Relaxed structures from a DFT study of these cases:
- Mg on Ga's site with added H near the interface of amorphous Al2O3 on amorphous InGaZnO4
- Mg on Ga's site near the interface of amorphous Al2O3 on amorphous InGaZnO4

They can include metastable forms and reference structures, such as a clean host or a free molecule. Learned potentials proposed many of the starting structures, and made any amorphous part.

A periodic cell (Al52Ga19HIn20MgO158Zn20, charge +1, net moment 1 μB), relaxed in HSE06:
271
Lattice="11 0 0 0 11 0 0 0 25.6374" pbc="T T T"
O 7.583 9.466 0.221
O 0.267 9.912 0.24
Ga 8.303 3.753 0.304
In 2.592 3.954 0.481
O 5.697 7.198 0.645
Zn 6.922 0.232 0.65
Zn 3.55 0.541 0.663
Ga 5.692 5.314 1.066
O 8.98 5.327 1.078
In 10.95 6.136 1.14
In 3.573 7.513 1.074
O 1.387 7.709 1.12
In 9.409 9.072 1.054
O 5.86 3.227 1.173
O 3.841 5.392 1.294
O 3.069 2.212 1.624
O 9.078 2.683 1.618
Zn 10.988 2.893 1.618
O 3.343 9.808 1.581
O 0.398 0.965 1.734
Zn 1.464 9.637 1.832
O 0.909 4.485 2.19
O 5.827 0.291 2.324
O 9.655 7.531 2.532
O 8.81 10.564 2.489
Ga 5.813 2.109 2.565
O 6.375 5.572 2.864
Zn 8.436 5.798 2.927
Ga 10.376 0.291 3.085
O 4.267 7.7 3.09
Ga 2.843 2.013 3.416
Zn 8.836 2.858 3.517
O 0.413 9.723 3.503
In 4.272 9.876 3.462
O 1.073 6.729 3.748
O 7.147 2.058 3.848
O 4.595 2.665 3.875
Zn 4.982 4.672 3.963
Ga 1.358 4.882 3.962
Ga 10.742 7.98 3.964
O 2.905 0.342 4.112
In 7.373 10.899 4.126
O 9.275 4.548 4.272
Zn 2.884 7.133 4.328
In 5.99 7.328 4.298
O 1.658 3.008 4.359
O 6.025 9.378 4.394
O 10.108 1.45 4.491
O 3.209 5.184 4.577
O 7.858 6.907 5.043
Zn 1.623 10.184 5.038
O 2.991 8.847 5.189
Ga 5.697 2.388 5.486
O 6.132 4.205 5.545
O 8.728 10.06 5.508
Zn 0.108 2.939 5.63
O 10.608 8.112 5.763
O 6.508 0.831 5.933
O 0.837 4.881 5.883
In 8.211 5.01 5.956
O 5.023 6.868 6.148
In 2.772 3.998 6.343
In 9.759 0.515 6.487
O 4.126 2.285 6.591
In 8.623 8.232 6.59
Zn 0.247 6.515 6.693
O 0.808 10.721 6.734
O 9.729 2.575 7.04
In 3.847 8.293 7.016
Zn 2.711 0.916 7.181
O 1.481 2.492 7.157
Zn 5.606 5.396 7.352
O 9.37 6.302 7.373
O 4.081 10.383 7.436
O 1.724 7.668 7.618
In 6.318 10.821 7.692
O 7.416 4.416 7.794
O 7.017 8.825 7.84
Ga 0.79 9.274 7.898
O 3.959 4.486 7.988
O 8.403 0.418 8.142
In 8.077 2.55 8.51
Ga 4.436 2.719 8.498
O 6.077 1.874 8.644
O 10.088 9.05 8.612
In 0.203 2.95 8.745
Zn 8.555 5.49 9.003
O 3.291 1.258 9.246
O 5.859 6.141 9.221
O 4.133 8.283 9.197
Ga 3.831 10.191 9.328
O 1.92 9.743 9.359
O 10.915 1.066 9.563
O 9.453 3.78 9.635
Zn 2.207 7.487 9.565
In 6.311 8.143 9.691
O 5.656 10.402 9.821
O 1.63 3.772 9.998
In 9.302 10.911 9.972
Ga 9.93 7.904 10.101
Zn 1.552 0.406 10.211
O 8.29 7.038 10.209
O 4.548 3.429 10.34
Ga 4.66 5.291 10.295
O 0.409 6.895 10.325
Zn 6.118 1.263 10.559
O 8.072 1.509 10.598
O 3.045 6.194 10.774
Ga 2.908 2.797 10.942
O 9.728 9.361 11.285
In 1.104 5.258 11.437
O 2.147 1.355 11.732
In 9.194 2.854 11.735
Mg 4.19 7.587 11.781
O 5.433 5.912 11.937
Zn 7.494 6.248 11.946
O 5.952 8.526 11.929
O 3.34 9.461 11.868
O 5.257 1.226 12.255
O 10.889 3.818 12.295
O 2.982 4.107 12.45
O 8.083 4.502 12.381
Zn 5.031 10.319 12.398
O 10.151 1.151 12.797
Ga 0.955 1.302 13.108
Ga 9.774 8.894 13.076
O 8.303 7.711 13.209
Ga 2.232 9.236 13.3
Zn 4.555 4.911 13.362
H 2.631 6.538 13.403
O 0.557 8.279 13.394
O 3.234 7.293 13.468
O 0.927 5.63 13.61
Ga 5.984 2.003 13.711
Ga 6.685 8.438 13.714
O 7.832 2.192 13.814
O 1.473 10.789 13.997
O 5.916 3.8 14.052
Al 0.136 4.088 14.076
Al 7.787 4.069 14.062
O 6.281 10.193 14.079
O 1.172 2.66 14.26
Al 0.683 6.997 14.644
O 9.497 9.914 14.555
In 9.311 1.027 14.78
O 9.491 3.952 14.815
O 7.45 5.588 15.03
O 3.114 9.221 15.025
O 5.729 7.628 15.204
O 4.146 5.708 15.294
O 5.353 1.444 15.396
Al 3.685 7.532 15.368
O 10.208 7.211 15.536
Al 1.981 10.424 15.714
Al 6.212 10.921 15.683
Al 5.835 5.702 15.846
O 2.009 6.81 15.751
O 3.113 3.426 15.86
O 0.706 4.313 16.05
Al 8.65 6.475 16.021
Al 9.844 8.957 16.011
Al 1.44 2.554 16.054
Al 2.482 5.069 16.089
O 7.858 0.284 16.231
O 2.255 1.021 16.308
O 10.559 1.923 16.317
Al 4.629 2.764 16.423
O 8.221 8.229 16.357
O 0.466 9.639 16.381
Al 9.838 3.594 16.63
O 5.761 4.116 16.791
O 5.539 9.747 16.795
Al 6.543 8.229 16.929
O 8.101 2.806 17.199
O 8.934 5.152 17.186
O 3.967 7.674 17.289
O 6.652 6.413 17.36
Al 7.308 4.312 17.619
O 2.728 10.147 17.628
Al 7.926 1.157 17.767
O 4.307 1.938 17.932
O 2.532 5.233 17.857
Al 4.204 9.319 17.857
O 1.537 2.6 18.049
Al 2.641 1.075 18.14
Al 0.973 9.583 18.1
Al 2.743 6.891 18.348
O 10.33 3.518 18.468
O 6.509 0.55 18.639
Al 1.168 4.327 18.64
O 1.386 7.955 18.578
O 10.21 9.106 18.604
O 9.366 0.831 18.733
Al 10.92 1.818 18.697
O 6.759 8.511 18.708
O 0.905 0.224 18.827
O 0.123 5.756 18.889
Al 7.216 6.794 19.141
Al 9.466 5.056 19.213
O 7.482 4.741 19.322
O 8.951 6.836 19.331
Al 10.7 7.445 19.295
Al 5.133 1.515 19.47
O 4.557 9.353 19.625
Al 9.494 10.327 19.664
Al 6.395 9.976 19.792
O 3.348 0.88 19.871
O 3.483 6.747 19.947
O 1.891 4.258 20.342
O 5.968 6.394 20.345
O 0.476 1.931 20.458
O 5.998 2.809 20.452
O 8.004 10.206 20.506
Al 0.997 0.207 20.727
Al 4.865 7.769 20.745
Al 6.166 4.629 20.787
O 2.076 9.761 20.848
O 5.576 0.359 20.87
O 9.788 4.705 20.939
Al 3.767 10.474 20.946
O 0.116 7.478 21.015
Al 2.967 5.487 21.061
O 10.455 10.402 21.089
O 6.219 8.797 21.435
Al 1.322 3.019 21.485
O 4.39 4.579 21.635
Al 6.609 1.669 21.815
Al 0.071 5.785 21.816
Al 1.672 8.179 21.778
O 3.631 8.258 22.004
Al 7.603 9.632 22.129
O 8.273 2.352 22.245
O 1.842 6.292 22.153
O 7.197 4.862 22.3
Al 8.881 4.208 22.388
O 1.015 0.48 22.532
O 2.707 2.465 22.502
O 0.457 3.993 22.638
O 3.875 10.945 22.75
Al 4.16 3.374 22.914
Al 10.618 10.254 22.873
O 6.994 0.112 22.997
O 9.068 9.084 22.979
O 5.62 2.4 23.124
O 9.79 5.944 23.081
Al 2.479 0.862 23.308
O 0.774 8.869 23.276
O 5.045 6.461 23.595
Al 4.153 7.922 23.635
Al 6.589 5.765 23.708
Al 5.358 10.843 23.725
Al 9.287 7.47 23.753
Al 8.712 1.734 23.863
O 10.002 0.537 24.175
O 9.321 3.549 24.197
O 7.59 7.169 24.187
O 5.373 9.138 24.237
Al 0.106 3.928 24.328
O 4.074 3.482 24.679
O 2.836 8.051 24.766
O 2.144 0.532 24.961
Al 5.725 2.651 25.018
Al 1.048 8.401 25.011
O 6.697 4.618 25.1
O 5.202 0.817 25.215
O 7.513 1.963 25.172
O 1.007 5.125 25.222
O 10.272 7.666 25.221
Al 6.56 8.221 25.187
O 0.575 2.567 25.336
Al 0.439 0.741 25.498

A periodic cell (Al52Ga19HIn20MgO158Zn20), relaxed in HSE06:
271
Lattice="11 0 0 0 11 0 0 0 25.6374" pbc="T T T"
O 7.587 9.474 0.243
O 0.268 9.909 0.242
Ga 8.285 3.748 0.29
In 2.589 3.952 0.486
Zn 6.855 0.231 0.585
O 5.697 7.194 0.64
Zn 3.61 0.529 0.674
O 8.973 5.332 1.033
Ga 5.688 5.311 1.08
In 10.948 6.13 1.131
In 3.572 7.52 1.088
O 1.384 7.7 1.113
In 9.41 9.077 1.102
O 5.887 3.235 1.179
O 3.836 5.399 1.3
O 3.351 9.753 1.535
O 3.068 2.217 1.603
O 9.046 2.683 1.602
Zn 10.96 2.872 1.628
O 0.398 0.951 1.727
Zn 1.482 9.636 1.832
O 5.612 0.333 2.116
O 0.882 4.469 2.197
O 9.699 7.497 2.537
Ga 5.818 2.08 2.559
O 8.864 10.473 2.643
O 6.378 5.588 2.875
Zn 8.433 5.767 2.88
Ga 10.433 0.279 3.127
O 4.321 7.733 3.116
Ga 2.881 1.99 3.396
In 4.395 9.912 3.37
Zn 8.809 2.807 3.516
O 0.482 9.706 3.53
O 1.158 6.72 3.751
O 7.13 1.919 3.856
O 4.62 2.648 3.878
O 2.959 0.296 4.037
Zn 5.005 4.669 3.999
Ga 1.364 4.855 3.96
Ga 10.811 7.949 3.958
O 9.187 4.537 4.227
In 6.053 7.383 4.31
O 6.175 9.449 4.298
O 10.074 1.497 4.42
O 1.7 2.963 4.358
Zn 2.956 7.137 4.392
In 7.614 10.911 4.435
O 3.216 5.167 4.584
Zn 1.723 10.163 5.043
O 7.89 6.957 5.104
O 3.102 8.848 5.267
Ga 5.695 2.322 5.512
O 6.141 4.143 5.545
Zn 0.079 2.727 5.614
O 0.771 4.777 5.83
O 10.669 8.046 5.753
In 8.194 5.019 5.934
O 8.9 10.136 5.862
O 6.556 0.827 6.103
O 5.09 6.853 6.144
In 2.726 3.9 6.28
O 4.094 2.209 6.571
Zn 0.255 6.421 6.644
In 8.705 8.21 6.697
O 0.981 10.632 6.804
O 1.429 2.429 7.143
O 9.703 2.422 7.137
In 3.982 8.299 7.074
In 9.918 0.316 7.197
Zn 2.728 0.833 7.299
Zn 5.602 5.355 7.352
O 9.394 6.239 7.371
O 1.835 7.504 7.584
O 4.092 10.335 7.711
O 7.426 4.389 7.767
O 3.912 4.486 7.904
O 6.962 8.793 7.859
Ga 0.92 9.097 7.853
In 6.275 10.818 7.9
O 10.172 8.908 8.441
In 8.021 2.529 8.526
Ga 4.37 2.757 8.461
O 8.306 0.34 8.574
O 6.004 1.901 8.658
In 0.194 2.982 8.74
Zn 8.524 5.494 8.996
O 4.215 8.101 9.248
O 10.818 0.949 9.33
O 3.152 1.489 9.255
O 5.941 6.022 9.258
O 1.908 9.634 9.385
Zn 2.208 7.215 9.486
O 9.434 3.796 9.625
In 6.375 8.048 9.704
Ga 3.803 9.888 9.662
Zn 1.515 0.386 10.018
O 1.569 3.838 10.006
Ga 9.975 7.952 10.044
O 5.593 10.427 10.025
O 8.33 7.062 10.199
O 4.55 3.419 10.341
O 0.401 6.864 10.334
Ga 4.712 5.259 10.368
In 9.257 0.228 10.54
Zn 5.918 1.508 10.592
O 7.884 1.78 10.739
O 3.072 6.133 10.795
Ga 2.85 2.773 10.863
O 9.72 9.365 11.272
In 1.183 5.279 11.537
O 1.962 1.335 11.588
In 9.116 3.113 11.696
O 3.441 9.528 11.679
Mg 4.194 7.528 11.843
O 6.022 8.438 11.945
O 5.418 5.891 11.991
Zn 7.452 6.371 11.974
Zn 5.219 10.311 12.235
O 5.176 1.245 12.314
O 10.868 3.819 12.315
O 2.95 3.853 12.537
O 8.038 4.652 12.453
O 10.048 1.069 12.552
Ga 0.857 1.221 13.005
Ga 9.821 8.856 13.062
H 2.479 3.375 13.246
Ga 2.38 9.189 13.237
O 8.329 7.726 13.26
O 0.587 8.282 13.3
Zn 4.422 4.929 13.378
O 3.233 7.497 13.478
O 0.931 5.561 13.642
Ga 5.939 2.042 13.723
O 7.806 2.24 13.818
Ga 6.699 8.441 13.758
O 1.49 10.743 13.884
O 5.866 3.832 14.056
Al 0.08 4.076 14.101
Al 7.716 4.113 14.093
O 6.33 10.213 14.056
O 1.081 2.575 14.202
Al 0.789 7.02 14.535
O 9.53 9.943 14.516
In 9.236 1.025 14.74
O 9.436 4.002 14.823
O 7.419 5.609 15.072
O 3.163 9.329 15.089
O 5.762 7.646 15.231
O 4.118 5.742 15.261
Al 3.643 7.58 15.271
O 5.335 1.462 15.408
O 10.264 7.23 15.428
Al 1.939 10.451 15.633
Al 6.188 10.932 15.665
O 3.075 3.432 15.786
O 1.993 6.844 15.769
Al 5.793 5.762 15.859
Al 8.727 6.469 15.938
Al 1.391 2.543 16.02
O 0.68 4.284 16.008
Al 2.458 5.095 16.04
Al 9.877 8.949 15.955
O 7.834 0.312 16.218
O 10.491 1.931 16.242
O 2.207 1.021 16.282
O 8.269 8.205 16.345
Al 4.599 2.799 16.404
O 0.464 9.667 16.365
Al 9.784 3.594 16.626
O 5.715 4.156 16.789
O 5.566 9.755 16.797
Al 6.579 8.236 16.931
O 8.06 2.858 17.189
O 8.943 5.194 17.176
O 3.962 7.687 17.26
O 6.617 6.42 17.4
Al 7.277 4.396 17.596
O 2.726 10.192 17.68
Al 7.906 1.199 17.751
O 2.515 5.229 17.816
Al 4.192 9.328 17.811
O 4.268 1.971 17.913
O 1.501 2.6 18.023
Al 2.619 1.076 18.121
Al 0.979 9.604 18.089
Al 2.735 6.9 18.293
O 10.309 3.524 18.452
O 1.378 7.964 18.549
O 6.492 0.589 18.62
Al 1.162 4.334 18.62
O 10.219 9.125 18.609
O 9.347 0.862 18.722
Al 10.905 1.837 18.732
O 6.795 8.54 18.703
O 0.874 0.241 18.834
O 0.121 5.762 18.881
Al 7.222 6.82 19.148
Al 9.458 5.073 19.205
O 7.485 4.765 19.316
O 8.957 6.853 19.346
Al 10.705 7.461 19.284
Al 5.114 1.548 19.447
O 4.561 9.37 19.598
Al 9.494 10.35 19.65
Al 6.389 10.004 19.768
O 3.327 0.915 19.864
O 3.474 6.758 19.904
O 1.897 4.258 20.318
O 5.967 6.419 20.345
O 5.991 2.835 20.426
O 0.469 1.947 20.473
O 7.998 10.236 20.487
Al 0.994 0.215 20.73
Al 4.852 7.79 20.718
O 5.563 0.388 20.846
Al 6.163 4.652 20.776
O 2.074 9.768 20.834
O 9.792 4.71 20.93
Al 3.76 10.499 20.909
Al 2.963 5.505 21.026
O 0.12 7.492 21.005
O 10.443 10.426 21.089
O 6.207 8.824 21.42
Al 1.333 3.037 21.483
O 4.381 4.6 21.613
Al 6.601 1.695 21.793
Al 0.066 5.799 21.808
Al 1.674 8.186 21.771
O 3.625 8.242 21.994
O 1.839 6.293 22.131
Al 7.603 9.646 22.105
O 8.272 2.361 22.224
O 7.2 4.88 22.286
Al 8.879 4.216 22.377
O 1.025 0.479 22.534
O 2.711 2.476 22.503
O 0.463 4.006 22.636
O 3.866 10.941 22.715
Al 4.156 3.408 22.906
Al 10.615 10.26 22.872
O 6.986 0.125 22.968
O 9.058 9.09 22.966
O 5.629 2.457 23.092
O 9.787 5.962 23.07
Al 2.489 0.868 23.311
O 0.768 8.87 23.271
O 5.041 6.452 23.589
Al 4.149 7.911 23.629
Al 6.589 5.771 23.703
Al 5.35 10.829 23.676
Al 8.713 1.739 23.843
Al 9.283 7.482 23.755
O 10 0.538 24.162
O 9.32 3.552 24.176
O 7.587 7.176 24.188
O 5.375 9.135 24.228
Al 0.106 3.919 24.324
O 4.074 3.508 24.672
O 2.829 8.036 24.755
O 2.164 0.535 24.967
Al 5.726 2.675 24.992
Al 1.044 8.4 25.012
O 5.184 0.844 25.12
O 7.504 1.964 25.142
O 6.688 4.614 25.084
O 1.006 5.117 25.22
O 10.262 7.678 25.224
Al 6.564 8.228 25.194
O 0.561 2.56 25.334
Al 0.456 0.735 25.501

A periodic cell (Al52Ga19HIn20MgO158Zn20, charge +1, net moment 1 μB), relaxed in HSE06:
271
Lattice="11 0 0 0 11 0 0 0 25.6374" pbc="T T T"
O 7.573 9.469 0.21
O 0.252 9.908 0.22
Ga 8.297 3.751 0.292
In 2.582 3.952 0.484
O 5.694 7.194 0.625
Zn 6.919 0.233 0.652
Zn 3.536 0.546 0.656
In 3.576 7.521 1.046
In 9.402 9.075 1.029
Ga 5.684 5.312 1.054
O 8.988 5.317 1.069
In 10.955 6.134 1.132
O 1.388 7.714 1.103
O 5.839 3.226 1.165
O 3.833 5.399 1.281
O 3.064 2.207 1.631
O 9.071 2.671 1.597
Zn 10.979 2.883 1.599
O 3.337 9.821 1.586
O 0.39 0.956 1.715
Zn 1.459 9.65 1.8
O 0.92 4.461 2.165
O 5.827 0.291 2.333
O 9.649 7.536 2.495
O 8.796 10.571 2.464
Ga 5.805 2.114 2.558
O 6.382 5.565 2.843
Zn 8.445 5.802 2.914
O 4.302 7.701 3.048
Ga 10.361 0.292 3.066
Ga 2.847 2.012 3.423
Zn 8.847 2.855 3.497
O 0.402 9.726 3.463
In 4.262 9.876 3.466
O 1.054 6.704 3.672
O 7.15 2.08 3.825
O 4.599 2.674 3.877
Ga 1.34 4.868 3.941
Ga 10.748 7.976 3.913
Zn 4.999 4.68 3.956
In 7.367 10.907 4.099
O 2.91 0.356 4.16
O 9.337 4.54 4.235
Zn 2.876 7.106 4.204
In 6.022 7.327 4.259
O 1.658 3.009 4.363
O 6.021 9.38 4.403
O 10.116 1.456 4.47
O 3.213 5.182 4.547
O 7.908 6.892 4.967
Zn 1.588 10.162 5.01
O 2.944 8.809 5.079
Ga 5.727 2.415 5.476
O 6.174 4.224 5.53
O 8.737 10.082 5.477
Zn 0.115 2.96 5.638
O 10.642 8.135 5.706
O 6.55 0.865 5.909
O 0.855 4.916 5.864
In 8.302 5.013 5.927
O 5.068 6.838 6.102
In 2.774 4.024 6.315
In 9.768 0.537 6.467
In 8.668 8.228 6.51
O 4.151 2.369 6.584
Zn 0.31 6.567 6.684
O 0.82 10.743 6.711
In 3.842 8.287 6.879
Zn 2.727 0.922 7.034
O 9.747 2.599 7.028
O 1.506 2.537 7.153
O 4.11 10.387 7.216
Zn 5.713 5.381 7.291
O 9.43 6.322 7.323
O 1.726 7.707 7.604
In 6.392 10.808 7.626
O 7.07 8.793 7.736
O 7.488 4.464 7.761
Ga 0.826 9.325 7.913
O 3.972 4.538 7.994
O 8.447 0.43 8.135
Ga 4.409 2.631 8.519
In 8.105 2.574 8.501
O 6.112 1.93 8.616
O 10.146 9.094 8.655
In 0.263 2.99 8.778
Zn 8.664 5.504 8.978
O 4.185 8.313 8.968
O 3.299 1.146 9.056
Ga 3.889 10.225 9.107
O 5.852 6.04 9.292
O 1.988 9.758 9.357
In 6.31 8.06 9.515
O 10.993 1.093 9.563
O 9.485 3.787 9.625
Zn 2.26 7.653 9.604
O 5.675 10.46 9.643
Ga 4.29 5.228 9.768
O 1.671 3.902 9.996
In 9.377 10.936 9.973
Zn 1.689 0.493 10.159
O 8.408 7.028 10.18
Ga 10.015 7.953 10.152
O 4.451 3.424 10.288
O 0.513 6.973 10.412
Zn 6.16 1.211 10.507
O 8.11 1.519 10.579
O 3.196 6.34 10.717
Ga 2.867 3.021 11.177
O 9.788 9.41 11.327
In 1.169 5.33 11.544
O 6.01 8.638 11.499
O 2.176 1.432 11.727
In 9.194 2.872 11.733
Mg 4.278 7.57 11.868
O 3.404 9.399 11.949
Zn 7.811 6.353 11.979
O 5.342 1.155 12.227
O 10.894 3.82 12.28
O 8.082 4.528 12.388
Zn 5.08 10.262 12.422
O 2.846 4.272 12.497
O 5.979 6.858 12.671
O 10.142 1.142 12.805
Ga 0.958 1.299 13.089
Ga 9.826 9.005 13.141
O 8.438 7.776 13.293
Ga 2.263 9.204 13.343
H 2.735 6.453 13.444
O 3.234 7.271 13.537
O 0.573 8.314 13.467
Ga 5.997 2.006 13.669
O 0.78 5.658 13.688
O 7.824 2.231 13.82
Ga 6.698 8.165 13.838
Zn 3.99 4.315 13.94
O 5.829 3.811 13.963
O 1.526 10.803 13.983
Al 0.082 4.076 14.06
Al 7.743 4.1 14.061
O 6.239 9.959 14.069
O 1.052 2.616 14.315
Al 0.649 7.032 14.713
O 9.53 9.967 14.658
In 9.31 1.062 14.802
O 9.464 3.941 14.85
O 7.431 5.592 15.066
O 3.117 9.21 15.082
O 5.331 1.385 15.333
O 4.082 5.695 15.437
Al 3.652 7.515 15.439
O 5.688 7.565 15.39
Al 6.186 10.834 15.622
O 10.206 7.237 15.658
Al 1.981 10.435 15.711
O 3.142 3.427 15.757
O 1.968 6.807 15.822
Al 5.803 5.707 15.884
Al 1.377 2.527 16.079
O 0.711 4.285 16.134
Al 8.645 6.478 16.067
Al 9.826 8.976 16.12
O 7.796 0.305 16.2
Al 2.421 5.072 16.176
O 2.262 1.032 16.312
O 10.533 1.909 16.402
Al 4.638 2.699 16.414
O 8.17 8.224 16.378
O 0.491 9.645 16.391
Al 9.806 3.59 16.668
O 5.758 4.068 16.755
O 5.532 9.742 16.829
Al 6.505 8.194 16.989
O 8.078 2.809 17.231
O 8.926 5.146 17.22
O 6.647 6.343 17.432
O 3.932 7.677 17.355
Al 7.277 4.327 17.638
O 2.726 10.168 17.66
Al 7.88 1.147 17.756
O 4.296 1.926 17.93
O 2.53 5.207 17.923
Al 4.19 9.324 17.882
O 1.536 2.588 18.057
Al 0.981 9.579 18.101
Al 2.629 1.064 18.154
Al 2.717 6.882 18.394
O 10.316 3.507 18.498
O 10.167 9.09 18.535
O 1.365 7.958 18.613
O 6.486 0.537 18.659
O 9.328 0.805 18.715
Al 10.884 1.795 18.671
Al 1.135 4.305 18.665
O 0.874 0.211 18.826
O 6.731 8.479 18.75
O 0.106 5.749 18.893
Al 9.448 5.044 19.228
Al 7.201 6.765 19.187
Al 10.679 7.435 19.294
O 7.469 4.721 19.355
O 8.936 6.828 19.357
Al 5.117 1.502 19.482
O 4.544 9.35 19.648
Al 9.469 10.305 19.642
Al 6.375 9.966 19.811
O 3.34 0.876 19.88
O 3.464 6.738 19.984
O 0.449 1.917 20.447
O 1.863 4.248 20.364
O 5.948 6.376 20.381
O 5.974 2.797 20.46
O 7.991 10.184 20.508
Al 0.969 0.198 20.719
Al 6.147 4.611 20.807
Al 4.851 7.76 20.764
O 2.055 9.761 20.845
O 5.563 0.35 20.889
O 9.776 4.697 20.948
O 0.099 7.471 21.015
Al 3.747 10.461 20.959
Al 2.947 5.469 21.085
O 10.439 10.37 21.066
Al 1.292 2.998 21.488
O 6.205 8.787 21.457
O 4.37 4.559 21.65
Al 6.597 1.66 21.817
Al 0.058 5.776 21.819
Al 1.657 8.174 21.773
O 3.612 8.276 22.005
Al 7.593 9.624 22.136
O 8.257 2.344 22.242
O 1.823 6.29 22.166
O 7.182 4.847 22.312
Al 8.867 4.198 22.394
O 0.985 0.474 22.525
O 2.682 2.449 22.503
O 0.439 3.982 22.64
O 3.857 10.94 22.757
Al 4.138 3.349 22.917
Al 10.598 10.24 22.86
O 6.994 0.11 23.005
O 9.059 9.076 22.978
O 5.6 2.376 23.127
O 9.778 5.932 23.085
Al 2.453 0.847 23.303
O 0.761 8.866 23.265
O 5.033 6.471 23.578
Al 4.147 7.935 23.628
Al 6.574 5.767 23.706
Al 9.279 7.46 23.748
Al 5.348 10.852 23.724
Al 8.69 1.72 23.858
O 9.982 0.528 24.167
O 9.307 3.538 24.194
O 7.581 7.169 24.177
O 5.364 9.145 24.236
Al 0.092 3.925 24.326
O 4.059 3.471 24.68
O 2.829 8.064 24.755
O 2.128 0.522 24.957
Al 5.71 2.643 25.019
Al 1.038 8.398 24.997
O 6.688 4.62 25.098
O 5.191 0.812 25.223
O 7.496 1.96 25.169
O 1 5.122 25.213
O 10.268 7.659 25.21
Al 6.554 8.225 25.174
O 0.566 2.56 25.322
Al 0.421 0.737 25.482
